Relaxed structures: La(111) on CaF2(111) (fluorite structure)

The metal film is strained to fit the substrate, and the learned potential PET-MAD placed it. DFT then relaxed the substrate's upper half and the film's two nearest planes, with the rest of the film rigid.

The strained film alone (28 La atoms), relaxed in r2SCAN+rVV10:
28
Lattice="-9.5745 3.3167 0 -7.6596 -6.6334 0 0 0 30.397" pbc="T T F"
La -15.828 -2.266 15.928
La -3.598 -2.596 15.994
La -7.422 -1.778 15.976
La -9.556 1.121 16.005
La -5.707 1.319 16.025
La -11.428 -2.323 16.198
La -9.692 -5.521 16.289
La -8.011 -3.137 18.794
La -14.321 -1.824 18.757
La -4.596 -1.285 18.76
La -10.929 -0.465 18.877
La -0.785 -0.246 18.905
La -7.455 0.905 18.881
La -11.526 -4.388 19.171
La -9.357 -4.619 21.963
La -15.922 -3.671 21.963
La -5.801 -3.197 21.963
La -12.366 -2.25 21.963
La -2.244 -1.776 21.963
La -8.81 -0.828 21.963
La -5.254 0.593 21.963
La -11.545 -4.303 24.983
La -7.989 -2.881 24.983
La -14.555 -1.934 24.983
La -4.433 -1.46 24.983
La -10.998 -0.512 24.983
La -0.877 -0.038 24.983
La -7.442 0.909 24.983

The substrate's slab alone (21 Ca and 42 F atoms), relaxed in r2SCAN+rVV10:
63
Lattice="-9.5745 3.3167 0 -7.6596 -6.6334 0 0 0 30.397" pbc="T T F"
F -11.485 -4.422 5.5
F -7.655 -4.422 5.5
F -13.4 -1.105 5.5
F -9.57 -1.105 5.5
F -5.74 -1.105 5.5
F -1.91 -1.105 5.5
F -7.655 2.212 5.5
Ca -9.573 -5.53 6.313
Ca -15.318 -2.213 6.313
Ca -11.488 -2.213 6.313
Ca -7.658 -2.213 6.313
Ca -3.828 -2.213 6.313
Ca -9.573 1.104 6.313
Ca -5.743 1.104 6.313
F -13.402 -3.317 7.116
F -9.572 -3.317 7.116
F -5.742 -3.317 7.116
F -11.487 0 7.116
F -7.657 0 7.116
F -3.827 0 7.116
F -9.572 3.316 7.116
F -9.574 -5.528 8.659
F -15.319 -2.211 8.659
F -11.489 -2.211 8.659
F -7.659 -2.211 8.659
F -3.829 -2.211 8.659
F -9.574 1.105 8.659
F -5.744 1.105 8.659
Ca -13.404 -3.317 9.454
Ca -9.575 -3.317 9.454
Ca -5.745 -3.317 9.454
Ca -11.489 0 9.454
Ca -7.66 0 9.454
Ca -3.83 0 9.454
Ca 0 0 9.454
F -11.489 -4.422 10.252
F -7.66 -4.422 10.252
F -13.404 -1.105 10.252
F -9.575 -1.105 10.252
F -5.745 -1.105 10.252
F -1.915 -1.105 10.252
F -7.66 2.211 10.252
F -13.406 -3.319 11.797
F -9.576 -3.319 11.797
F -5.746 -3.319 11.797
F -11.491 -0.003 11.797
F -7.661 -0.003 11.797
F -3.831 -0.003 11.797
F -0.002 -0.003 11.797
Ca -11.494 -4.424 12.597
Ca -7.664 -4.424 12.597
Ca -13.409 -1.107 12.597
Ca -9.579 -1.107 12.597
Ca -5.749 -1.107 12.597
Ca -1.919 -1.107 12.597
Ca -7.664 2.21 12.597
F -9.578 -5.53 13.413
F -15.323 -2.214 13.413
F -11.493 -2.214 13.413
F -7.663 -2.214 13.413
F -3.833 -2.214 13.413
F -9.578 1.103 13.413
F -5.748 1.103 13.413

The strained film alone (28 La atoms), relaxed in r2SCAN+rVV10:
28
Lattice="-9.5745 3.3167 0 -7.6596 -6.6334 0 0 0 30.397" pbc="T T F"
La -8.838 -5.279 15.713
La -5.281 -3.858 15.713
La -11.847 -2.91 15.713
La -8.291 -1.489 15.713
La -4.734 -0.067 15.713
La -11.3 0.88 15.713
La -7.744 2.302 15.713
La -11.024 -4.977 18.563
La -7.468 -3.555 18.563
La -14.033 -2.608 18.563
La -3.912 -2.134 18.563
La -10.477 -1.186 18.563
La -6.921 0.235 18.563
La -9.93 2.604 18.563
La -6.654 -5.6 21.618
La -13.22 -4.653 21.618
La -9.663 -3.231 21.618
La -6.107 -1.81 21.618
La -12.673 -0.862 21.618
La -2.551 -0.388 21.618
La -9.116 0.559 21.618
La -8.843 -5.284 24.638
La -5.287 -3.863 24.638
La -11.852 -2.915 24.638
La -8.296 -1.494 24.638
La -4.739 -0.072 24.638
La -11.305 0.875 24.638
La -7.749 2.297 24.638
